Relaxed structures: Fm-3m LiF(100) on Pmc21 InGaN2(010) [wurtzite (10-10)]

7 cells of LiF(100) on 3 of InGaN2(010), with [01-3] along [10-1]; the film is strained by +2.0% and −2.8% in the plane and +0.4% along its normal. The learned potential PET-MAD placed the film on the substrate, for up to three pairs of terminations. DFT then relaxed up to 6 Å on each side of the interface, with the rest of the substrate held and the rest of the film rigid, and the same atoms of each slab alone.

The interface (63 F, 24 Ga, 24 In, 63 Li and 48 N atoms), relaxed in r2SCAN+rVV10:
222
Lattice="3.3411 5.4497 0 -6.6822 5.4497 0 0 0 53.76" pbc="T T F"
N -3.34 3.218 7.017
N 0.001 3.218 7.017
N -3.34 8.668 7.017
In -3.342 5.247 7.243
In -0.001 5.247 7.243
In -3.342 10.697 7.243
Ga -1.669 2.714 7.856
Ga -5.01 8.164 7.856
Ga -1.669 8.164 7.856
N -5.013 6.226 8.058
N -1.672 6.226 8.058
N 1.67 6.226 8.058
N -1.671 3.503 9.709
N 1.67 3.503 9.709
N -1.671 8.953 9.709
Ga -5.011 5.433 9.881
Ga -1.67 5.433 9.881
Ga 1.671 5.433 9.881
N 0 0.567 10.733
N -3.341 6.016 10.733
N 0 6.016 10.733
In -3.341 2.741 10.778
In 0 2.741 10.778
In -3.341 8.19 10.778
In -3.341 5.449 12.815
In 0 5.449 12.815
In 3.341 5.449 12.815
N -3.341 3.278 12.881
N 0 3.278 12.881
N -3.341 8.728 12.881
Ga -1.671 2.717 13.79
Ga -5.012 8.167 13.79
Ga -1.671 8.167 13.79
N -5.012 6.223 13.888
N -1.671 6.223 13.888
N 1.671 6.223 13.888
N -1.671 3.499 15.566
N 1.671 3.499 15.566
N -1.671 8.948 15.566
Ga -5.012 5.442 15.665
Ga -1.671 5.442 15.665
Ga 1.671 5.442 15.665
N 0 0.553 16.574
In 0 2.724 16.64
N -3.341 6.003 16.574
N 0 6.003 16.574
In -3.341 8.173 16.64
In 0 8.173 16.64
N -3.341 3.278 18.729
N 0 3.278 18.729
In -3.341 5.449 18.663
In 0 5.449 18.663
In 3.341 5.449 18.663
N -3.341 8.728 18.729
Ga -1.671 2.717 19.638
Ga -5.012 8.167 19.638
Ga -1.671 8.167 19.638
N -5.012 6.223 19.737
N -1.671 6.223 19.737
N 1.671 6.223 19.737
N -1.671 3.499 21.415
N 1.671 3.499 21.415
N -1.671 8.948 21.415
Ga -5.012 5.442 21.513
Ga -1.671 5.442 21.513
Ga 1.671 5.442 21.513
N 0 0.553 22.422
N -3.341 6.003 22.422
N 0 6.003 22.422
In 0 2.724 22.488
In -3.341 8.173 22.488
In 0 8.173 22.488
In 0 0.015 24.519
In -3.344 5.469 24.526
In -0.002 5.463 24.519
N -3.341 3.297 24.573
N -0.001 3.292 24.582
N -3.337 8.741 24.573
Ga -1.678 2.716 25.448
Ga -5.006 8.166 25.442
Ga -1.665 8.164 25.444
N -5.019 6.232 25.593
N -1.668 6.229 25.588
N 1.669 6.232 25.581
N -1.67 8.951 27.249
N -1.68 3.506 27.259
N 1.698 3.519 27.252
Ga -5.034 5.45 27.423
Ga -1.661 5.451 27.415
Ga 1.682 5.472 27.407
In 0.017 2.612 28.109
In -3.321 8.006 28.122
N -3.348 5.942 28.245
In -0.003 8.06 28.184
N -0.015 0.539 28.295
N 0.004 5.961 28.296
Li 0.442 5.177 30.237
Li -3.312 5.685 30.234
F 0.056 3.075 30.306
F -3.72 3.613 30.288
Li -0.4 0.813 30.366
F -2.812 7.825 30.498
F 2.378 4.504 30.758
F -1.455 5.334 30.828
F -5.146 6.127 30.829
F 1.088 6.96 30.786
Li -0.933 7.177 30.839
Li -2.341 9.705 30.773
Li -1.815 3.422 30.871
Li -4.765 8.078 30.899
Li 2.398 4.617 32.705
Li -1.391 5.346 32.746
Li -5.193 6.119 32.738
Li 1.041 6.854 32.713
F -0.912 7.331 32.729
F -2.313 9.604 32.716
F -0.402 1.089 32.793
F -1.861 3.401 32.76
F 0.502 4.942 32.811
F -3.292 5.733 32.826
Li -2.829 7.658 32.804
F -4.732 8.083 32.767
Li 0.046 3.021 32.877
Li -3.756 3.822 32.868
Li -0.429 1.057 34.765
F 0.048 3.017 34.792
Li -1.86 3.402 34.792
F -3.773 3.789 34.782
F 2.441 4.572 34.766
Li 0.529 4.975 34.767
F -1.385 5.356 34.781
Li -3.291 5.749 34.779
F -5.2 6.129 34.779
F 1.002 6.916 34.767
Li -0.899 7.286 34.776
F -2.81 7.697 34.77
Li -4.723 8.079 34.783
Li -2.348 9.643 34.776
F -0.428 1.074 36.772
Li 0.049 3.021 36.772
F -1.86 3.41 36.772
Li -3.769 3.799 36.772
Li 2.436 4.577 36.772
F 0.526 4.967 36.772
Li -1.383 5.356 36.772
F -3.292 5.745 36.772
Li -5.201 6.135 36.772
Li 1.004 6.913 36.772
F -0.906 7.302 36.772
Li -2.815 7.692 36.772
F -4.724 8.081 36.772
F -2.338 9.638 36.772
Li -0.428 1.074 38.764
F 0.049 3.021 38.764
Li -1.86 3.41 38.764
F -3.769 3.799 38.764
F 2.436 4.577 38.764
Li 0.526 4.967 38.764
F -1.383 5.356 38.764
Li -3.292 5.745 38.764
F -5.201 6.135 38.764
F 1.004 6.913 38.764
Li -0.906 7.302 38.764
F -2.815 7.692 38.764
Li -4.724 8.081 38.764
Li -2.338 9.638 38.764
F -0.428 1.074 40.757
Li 0.049 3.021 40.757
F -1.86 3.41 40.757
Li -3.769 3.799 40.757
Li 2.436 4.577 40.757
F 0.526 4.967 40.757
Li -1.383 5.356 40.757
F -3.292 5.745 40.757
Li -5.201 6.135 40.757
Li 1.004 6.913 40.757
F -0.906 7.302 40.757
Li -2.815 7.692 40.757
F -4.724 8.081 40.757
F -2.338 9.638 40.757
Li -0.428 1.074 42.749
F 0.049 3.021 42.749
Li -1.86 3.41 42.749
F -3.769 3.799 42.749
F 2.436 4.577 42.749
Li 0.526 4.967 42.749
F -1.383 5.356 42.749
Li -3.292 5.745 42.749
F -5.201 6.135 42.749
F 1.004 6.913 42.749
Li -0.906 7.302 42.749
F -2.815 7.692 42.749
Li -4.724 8.081 42.749
Li -2.338 9.638 42.749
F -0.427 1.073 44.743
F -1.859 3.409 44.743
F 0.528 4.966 44.743
F -3.291 5.745 44.743
F -0.904 7.302 44.743
F -4.723 8.08 44.743
F -2.336 9.637 44.743
Li 0.052 3.022 44.752
Li -3.766 3.8 44.752
Li 2.439 4.579 44.752
Li -1.38 5.358 44.752
Li -5.198 6.136 44.752
Li 1.007 6.915 44.752
Li -2.812 7.693 44.752
Li -0.426 1.071 46.691
Li -1.858 3.407 46.691
Li 0.528 4.964 46.691
Li -3.29 5.742 46.691
Li -0.904 7.299 46.691
Li -4.722 8.078 46.691
Li -2.335 9.635 46.691
F 0.051 3.021 46.773
F -3.767 3.8 46.773
F 2.438 4.578 46.773
F -1.381 5.357 46.773
F -5.199 6.135 46.773
F 1.006 6.914 46.773
F -2.813 7.692 46.773

The strained slab of Fm-3m LiF(100) alone (63 F and 63 Li atoms), relaxed in r2SCAN+rVV10:
126
Lattice="3.3411 5.4497 0 -6.6822 5.4497 0 0 0 30.24" pbc="T T F"
F 0.049 3.033 7.125
F -3.77 3.812 7.125
F 2.435 4.59 7.125
F -1.383 5.369 7.125
F -5.202 6.147 7.125
F 1.003 6.926 7.125
F -2.815 7.704 7.125
Li -0.428 1.084 7.184
Li -1.86 3.42 7.184
Li 0.526 4.977 7.184
Li -3.292 5.755 7.184
Li -0.906 7.312 7.184
Li -4.724 8.091 7.184
Li -2.338 9.648 7.184
F -0.429 1.087 9.144
Li 0.048 3.032 9.131
F -1.861 3.422 9.144
Li -3.771 3.81 9.131
Li 2.434 4.589 9.131
F 0.526 4.98 9.144
Li -1.384 5.367 9.131
F -3.293 5.758 9.144
Li -5.202 6.146 9.131
Li 1.002 6.924 9.131
F -0.906 7.315 9.144
Li -2.816 7.703 9.131
F -4.724 8.094 9.144
F -2.338 9.651 9.144
Li -0.43 1.086 11.135
F 0.048 3.034 11.133
Li -1.862 3.421 11.135
F -3.77 3.812 11.133
F 2.434 4.591 11.133
Li 0.525 4.979 11.135
F -1.384 5.369 11.133
Li -3.294 5.757 11.135
F -5.202 6.148 11.133
F 1.003 6.926 11.133
Li -0.907 7.314 11.135
F -2.816 7.705 11.133
Li -4.726 8.093 11.135
Li -2.339 9.65 11.135
F -0.43 1.088 13.129
Li 0.047 3.034 13.129
F -1.862 3.424 13.129
Li -3.771 3.813 13.129
Li 2.434 4.591 13.129
F 0.525 4.981 13.129
Li -1.385 5.37 13.129
F -3.294 5.759 13.129
Li -5.203 6.148 13.129
Li 1.002 6.927 13.129
F -0.907 7.316 13.129
Li -2.816 7.705 13.129
F -4.726 8.095 13.129
F -2.339 9.652 13.129
Li -0.43 1.088 15.122
F 0.047 3.034 15.122
Li -1.862 3.424 15.122
F -3.771 3.813 15.122
F 2.434 4.591 15.122
Li 0.525 4.981 15.122
F -1.385 5.37 15.122
Li -3.294 5.759 15.122
F -5.203 6.148 15.122
F 1.002 6.927 15.122
Li -0.907 7.316 15.122
F -2.816 7.705 15.122
Li -4.726 8.095 15.122
Li -2.339 9.652 15.122
F -0.43 1.088 17.114
Li 0.047 3.034 17.114
F -1.862 3.424 17.114
Li -3.771 3.813 17.114
Li 2.434 4.591 17.114
F 0.525 4.981 17.114
Li -1.385 5.37 17.114
F -3.294 5.759 17.114
Li -5.203 6.148 17.114
Li 1.002 6.927 17.114
F -0.907 7.316 17.114
Li -2.816 7.705 17.114
F -4.726 8.095 17.114
F -2.339 9.652 17.114
Li -0.43 1.088 19.106
F 0.047 3.034 19.106
Li -1.862 3.424 19.106
F -3.771 3.813 19.106
F 2.434 4.591 19.106
Li 0.525 4.981 19.106
F -1.385 5.37 19.106
Li -3.294 5.759 19.106
F -5.203 6.148 19.106
F 1.002 6.927 19.106
Li -0.907 7.316 19.106
F -2.816 7.705 19.106
Li -4.726 8.095 19.106
Li -2.339 9.652 19.106
F -0.429 1.087 21.1
Li 0.051 3.036 21.11
F -1.861 3.423 21.1
Li -3.768 3.814 21.11
Li 2.437 4.593 21.11
F 0.526 4.98 21.1
Li -1.381 5.371 21.11
F -3.292 5.758 21.1
Li -5.2 6.15 21.11
Li 1.005 6.928 21.11
F -0.906 7.316 21.1
Li -2.813 7.707 21.11
F -4.724 8.094 21.1
F -2.338 9.651 21.1
Li -0.428 1.085 23.048
Li -1.86 3.42 23.048
Li 0.527 4.978 23.048
Li -3.292 5.756 23.048
Li -0.905 7.313 23.048
Li -4.724 8.092 23.048
Li -2.337 9.649 23.048
F 0.05 3.035 23.131
F -3.769 3.813 23.131
F 2.436 4.592 23.131
F -1.382 5.37 23.131
F -5.201 6.149 23.131
F 1.004 6.927 23.131
F -2.814 7.706 23.131

The interface (63 F, 24 Ga, 24 In, 63 Li and 48 N atoms), relaxed in r2SCAN+rVV10:
222
Lattice="3.3411 5.4497 0 -6.6822 5.4497 0 0 0 53.76" pbc="T T F"
N -1.671 3.511 6.913
N 1.67 3.511 6.913
N -1.671 8.96 6.913
Ga -5.015 5.277 7.278
Ga -1.673 5.277 7.278
Ga 1.668 5.277 7.278
N -0.003 0.595 7.861
In -3.34 2.744 7.86
In 0.001 2.744 7.86
N -3.344 6.044 7.861
N -0.003 6.044 7.861
In -3.34 8.194 7.86
N -3.343 3.261 10.023
N -0.001 3.261 10.023
In -3.344 5.421 10.013
In -0.003 5.421 10.013
N -3.343 8.711 10.023
In -3.344 10.87 10.013
Ga -1.671 2.728 10.925
Ga 1.67 2.728 10.925
Ga -1.671 8.178 10.925
N -5.014 6.23 11.036
N -1.673 6.23 11.036
N 1.668 6.23 11.036
N -1.671 3.499 12.714
N 1.671 3.499 12.714
N -1.671 8.948 12.714
Ga -5.012 5.442 12.813
Ga -1.671 5.442 12.813
Ga 1.671 5.442 12.813
N 0 0.553 13.722
N -3.341 6.003 13.722
N 0 6.003 13.722
In 0 2.724 13.788
In -3.341 8.173 13.788
In 0 8.173 13.788
In -3.341 5.449 15.812
In 0 5.449 15.812
In 3.341 5.449 15.812
N -3.341 3.278 15.878
N 0 3.278 15.878
N -3.341 8.728 15.878
Ga -1.671 2.717 16.787
Ga -5.012 8.167 16.787
Ga -1.671 8.167 16.787
N -5.012 6.223 16.885
N -1.671 6.223 16.885
N 1.671 6.223 16.885
N -1.671 3.499 18.563
N 1.671 3.499 18.563
N -1.671 8.948 18.563
Ga -5.012 5.442 18.662
Ga -1.671 5.442 18.662
Ga 1.671 5.442 18.662
N 0 0.553 19.571
In 0 2.724 19.637
N -3.341 6.003 19.571
N 0 6.003 19.571
In -3.341 8.173 19.637
In 0 8.173 19.637
N -3.341 3.278 21.726
N 0 3.278 21.726
In -3.341 5.449 21.66
In 0 5.449 21.66
In 3.341 5.449 21.66
N -3.341 8.728 21.726
Ga -1.671 2.717 22.635
Ga -5.012 8.167 22.635
Ga -1.671 8.167 22.635
N -5.012 6.223 22.734
N -1.671 6.223 22.734
N 1.671 6.223 22.734
N -1.67 3.502 24.411
N 1.685 3.501 24.414
N -1.678 8.951 24.413
Ga -5.01 5.449 24.513
Ga 1.673 5.449 24.518
Ga -1.674 5.451 24.517
N 0.005 0.54 25.413
In 0.012 2.697 25.429
N -3.347 5.998 25.414
N -0.001 5.996 25.403
In -0.007 8.154 25.441
In -3.336 8.16 25.484
In -0.022 5.439 27.533
N -3.329 3.306 27.576
N 0.012 3.29 27.558
In -6.639 5.449 27.554
In -3.363 5.474 27.553
N -3.316 8.747 27.623
Ga -1.652 2.541 28.122
Ga -1.636 8.026 28.316
Ga -5.001 8.07 28.327
N -1.68 6.197 28.514
N 1.669 6.203 28.475
N -5.019 6.231 28.606
F 1.497 3.441 30.162
F -1.446 8.475 30.267
Li 1.895 5.731 30.429
Li -1.898 6.143 30.524
Li -4.322 4.961 30.634
Li -5.712 6.93 30.745
F -2.408 4.322 30.833
F -0.907 2.151 30.863
Li -0.475 4.028 30.919
Li -3.335 8.689 30.929
F -2.974 10.575 30.94
Li -2.854 2.428 30.957
F 0.023 5.931 30.959
F -3.7 6.784 30.984
F 0.983 1.704 32.846
Li -0.932 2.03 32.84
Li -2.396 4.429 32.823
Li -6.223 5.186 32.844
F -2.886 2.463 32.859
F -0.435 3.994 32.857
F -4.312 4.752 32.85
F 1.904 5.544 32.938
Li 0.015 5.945 32.861
F -1.876 6.362 32.92
Li -3.784 6.712 32.853
F -3.335 8.684 32.869
Li 1.452 3.631 33.027
Li -1.437 8.283 33.011
Li 0.963 1.657 34.876
F -0.941 2.069 34.872
Li -2.844 2.45 34.882
F 1.442 3.611 34.909
Li -0.48 4.01 34.883
F -2.38 4.393 34.869
Li -4.285 4.798 34.871
F -6.192 5.177 34.883
Li 1.92 5.582 34.885
F 0.01 5.954 34.896
Li -1.898 6.327 34.879
F -3.81 6.734 34.878
F -1.423 8.296 34.904
Li -3.33 8.68 34.907
F 0.965 1.674 36.881
Li -0.944 2.063 36.881
F -2.853 2.452 36.881
Li 1.443 3.62 36.881
F -0.467 4.01 36.881
Li -2.376 4.399 36.881
F -4.285 4.788 36.881
Li -6.194 5.177 36.881
F 1.92 5.567 36.881
Li 0.011 5.956 36.881
F -1.899 6.345 36.881
Li -3.808 6.734 36.881
Li -1.421 8.291 36.881
F -3.33 8.681 36.881
Li 0.965 1.674 38.873
F -0.944 2.063 38.873
Li -2.853 2.452 38.873
F 1.443 3.62 38.873
Li -0.467 4.01 38.873
F -2.376 4.399 38.873
Li -4.285 4.788 38.873
F -6.194 5.177 38.873
Li 1.92 5.567 38.873
F 0.011 5.956 38.873
Li -1.899 6.345 38.873
F -3.808 6.734 38.873
F -1.421 8.291 38.873
Li -3.33 8.681 38.873
F 0.965 1.674 40.865
Li -0.944 2.063 40.865
F -2.853 2.452 40.865
Li 1.443 3.62 40.865
F -0.467 4.01 40.865
Li -2.376 4.399 40.865
F -4.285 4.788 40.865
Li -6.194 5.177 40.865
F 1.92 5.567 40.865
Li 0.011 5.956 40.865
F -1.899 6.345 40.865
Li -3.808 6.734 40.865
Li -1.421 8.291 40.865
F -3.33 8.681 40.865
Li 0.965 1.674 42.857
F -0.944 2.063 42.857
Li -2.853 2.452 42.857
F 1.443 3.62 42.857
Li -0.467 4.01 42.857
F -2.376 4.399 42.857
Li -4.285 4.788 42.857
F -6.194 5.177 42.857
Li 1.92 5.567 42.857
F 0.011 5.956 42.857
Li -1.899 6.345 42.857
F -3.808 6.734 42.857
F -1.421 8.291 42.857
Li -3.33 8.681 42.857
F 0.966 1.673 44.852
Li -0.941 2.065 44.861
F -2.852 2.452 44.852
Li 1.446 3.622 44.861
F -0.465 4.009 44.852
Li -2.373 4.4 44.861
F -4.284 4.787 44.852
Li -6.191 5.179 44.861
F 1.921 5.566 44.852
Li 0.014 5.957 44.861
F -1.897 6.344 44.852
Li -3.805 6.736 44.861
Li -1.418 8.293 44.861
F -3.329 8.68 44.852
Li 0.967 1.671 46.8
Li -2.851 2.449 46.8
Li -0.465 4.006 46.8
Li -4.283 4.785 46.8
Li 1.922 5.563 46.8
Li -1.897 6.342 46.8
Li -3.328 8.678 46.8
F -0.942 2.064 46.882
F 1.445 3.621 46.882
F -2.374 4.399 46.882
F -6.192 5.178 46.882
F 0.013 5.956 46.882
F -3.805 6.735 46.882
F -1.419 8.292 46.882
